Relaxed structures: I4/mmm Bi2O2Se(101) on R-3m RbYS2(11-20)

2 cells of Bi2O2Se(101) on 1 of RbYS2(11-20), with [1-1-1] along [1-100]; the film is strained by +4.6% and +2.4% in the plane and −2.5% along its normal. The learned potential PET-MAD placed the film on the substrate, for up to three pairs of terminations. DFT then relaxed up to 6 Å on each side of the interface, with the rest of the substrate held and the rest of the film rigid, and the same atoms of each slab alone.

The interface (24 Bi, 24 O, 9 Rb, 18 S, 12 Se and 9 Y atoms), relaxed in r2SCAN+rVV10:
96
Lattice="7.0104 0 0 2.3368 7.6166 0 0 0 53.76" pbc="T T F"
Rb 0.001 0.002 7.191
S 2.516 2.405 7.47
S 6.836 5.217 7.471
Y 4.676 3.812 7.885
Rb 3.507 0.002 9.436
Y 1.169 3.811 9.389
S 5.895 2.254 9.574
S 3.454 5.367 9.573
S 2.347 2.359 11.545
S 7.003 5.258 11.546
Y 4.674 3.81 11.627
Rb 2.34 7.616 11.583
Rb 3.505 0 13.583
S 5.842 2.332 13.583
Y 1.168 3.808 13.583
S 3.505 5.285 13.583
Rb 0 0 15.607
S 2.337 2.332 15.607
Y 4.674 3.808 15.607
S 7.01 5.285 15.607
Rb 3.505 0 17.63
S 5.842 2.332 17.63
Y 1.168 3.808 17.63
S 3.505 5.285 17.63
Y 4.674 3.806 19.608
Rb 6.991 0.022 19.669
S 2.339 2.348 19.654
S 7.007 5.256 19.661
S 3.415 5.38 21.608
Rb 3.553 0.009 21.668
S 5.877 2.299 21.677
Y 8.161 3.773 21.733
Y 4.592 3.912 23.398
S 2.465 2.273 23.633
S 6.911 5.331 23.683
Rb 2.653 7.478 24.453
O 4.207 4.317 25.488
Bi 3.865 1.901 26.143
Bi 5.812 5.542 26.204
O 2.299 0.515 26.475
Se 6.916 3.449 27.529
Se 8.053 7.388 27.479
O 3.393 2.455 28.215
O 4.478 6.027 28.332
Bi 1.544 0.527 28.482
Bi 2.663 4.498 28.947
Bi 5.035 1.696 29.67
Bi 6.174 5.572 29.738
O 3.365 0.253 30.086
O 4.484 4.058 30.188
Se 1.191 3.107 31.018
Se 2.194 6.828 31.026
O 4.527 1.947 31.983
O 5.696 5.755 31.983
Bi 2.825 0.421 32.385
Bi 3.993 4.229 32.385
Bi 6.3 1.402 33.341
Bi 7.468 5.21 33.341
O 5.742 3.67 33.754
O 6.91 7.479 33.754
Se 2.202 2.629 34.675
Se 3.371 6.437 34.675
O 5.706 1.598 35.591
O 6.874 5.406 35.591
Bi 4.004 0.071 35.993
Bi 5.172 3.88 35.993
Bi 0.468 1.052 36.949
Bi 1.637 4.861 36.949
O 6.921 3.321 37.362
O 8.089 7.129 37.362
Se 3.381 2.28 38.283
Se 4.549 6.088 38.283
O 6.885 1.248 39.198
O 8.053 5.057 39.198
Bi 6.351 3.53 39.6
Bi 7.519 7.339 39.6
Bi 1.647 0.703 40.557
Bi 2.816 4.511 40.557
O 1.089 2.972 40.97
O 2.258 6.78 40.97
Se 4.56 1.93 41.891
Se 5.728 5.739 41.891
O 1.009 0.899 42.797
O 2.178 4.708 42.797
Bi 7.398 3.359 43.116
Bi 8.566 7.168 43.116
Bi 2.654 0.473 44.335
Bi 3.822 4.282 44.335
O 2.128 2.662 44.591
O 3.296 6.47 44.591
Se 5.763 1.401 45.485
Se 6.931 5.209 45.485
O 1.902 0.632 46.37
O 3.071 4.44 46.37
Bi 1.376 3.123 46.577
Bi 2.545 6.932 46.577

The slab of R-3m RbYS2(11-20) alone (9 Rb, 18 S and 9 Y atoms), relaxed in r2SCAN+rVV10:
36
Lattice="7.0104 0 0 2.3368 7.6166 0 0 0 30.24" pbc="T T F"
Rb 0.001 0.002 6.71
S 2.516 2.405 6.99
S 6.836 5.217 6.99
Y 4.676 3.812 7.404
Y 1.169 3.811 8.909
Rb 3.507 0.002 8.955
S 5.895 2.254 9.093
S 3.454 5.367 9.092
S 2.347 2.359 11.064
Y 4.674 3.81 11.146
S 7.003 5.258 11.065
Rb 2.34 7.616 11.102
Rb 3.505 0 13.102
S 5.842 2.332 13.102
Y 1.168 3.808 13.102
S 3.505 5.285 13.102
Rb 0 0 15.126
S 2.337 2.332 15.126
Y 4.674 3.808 15.126
S 7.01 5.285 15.126
Rb 3.505 0 17.15
S 5.842 2.332 17.15
Y 1.168 3.808 17.15
S 3.505 5.285 17.15
Y 4.674 3.808 19.101
Rb 2.34 7.616 19.142
S 2.34 2.355 19.184
S 7.006 5.263 19.183
S 5.884 2.257 21.154
S 3.461 5.362 21.154
Rb 3.505 0 21.282
Y 8.178 3.809 21.34
Y 4.672 3.81 22.847
S 2.512 2.408 23.255
S 6.834 5.21 23.255
Rb 7.005 0.006 23.537

The strained slab of I4/mmm Bi2O2Se(101) alone (24 Bi, 24 O and 12 Se atoms), relaxed in r2SCAN+rVV10:
60
Lattice="7.0104 0 0 2.3368 7.6166 0 0 0 33.6" pbc="T T F"
Bi 4.211 1.921 6.676
Bi 5.379 5.73 6.676
O 2.519 0.542 6.881
O 3.687 4.35 6.881
Se 6.765 3.549 7.731
Se 7.934 7.358 7.731
O 3.423 2.327 8.648
O 4.592 6.135 8.648
Bi 1.782 0.706 8.899
Bi 2.951 4.514 8.899
Bi 5.209 1.531 10.16
Bi 6.377 5.339 10.16
O 3.376 0.284 10.475
O 4.544 4.092 10.475
Se 7.916 3.116 11.394
Se 9.084 6.925 11.394
O 4.533 1.945 12.323
O 5.702 5.753 12.323
Bi 2.831 0.418 12.725
Bi 4 4.227 12.725
Bi 6.306 1.4 13.681
Bi 7.475 5.208 13.681
O 5.748 3.668 14.094
O 6.917 7.477 14.094
Se 2.208 2.627 15.015
Se 3.377 6.435 15.015
O 5.712 1.596 15.931
O 6.881 5.404 15.931
Bi 4.01 0.069 16.333
Bi 5.178 3.878 16.333
Bi 0.475 1.05 17.289
Bi 1.643 4.859 17.289
O 6.927 3.319 17.702
O 8.095 7.127 17.702
Se 3.387 2.277 18.623
Se 4.556 6.086 18.623
O 6.891 1.246 19.538
O 8.059 5.055 19.538
Bi 6.357 3.528 19.94
Bi 7.526 7.337 19.94
Bi 1.653 0.701 20.897
Bi 2.822 4.509 20.897
O 1.095 2.97 21.31
O 2.264 6.778 21.31
Se 4.566 1.928 22.231
Se 5.734 5.737 22.231
O 1.015 0.897 23.137
O 2.184 4.706 23.137
Bi 7.404 3.357 23.456
Bi 8.572 7.166 23.456
Bi 2.66 0.471 24.675
Bi 3.829 4.279 24.675
O 2.134 2.66 24.931
O 3.302 6.468 24.931
Se 5.769 1.399 25.826
Se 6.937 5.207 25.826
O 1.909 0.63 26.71
O 3.077 4.438 26.71
Bi 1.382 3.121 26.917
Bi 2.551 6.929 26.917
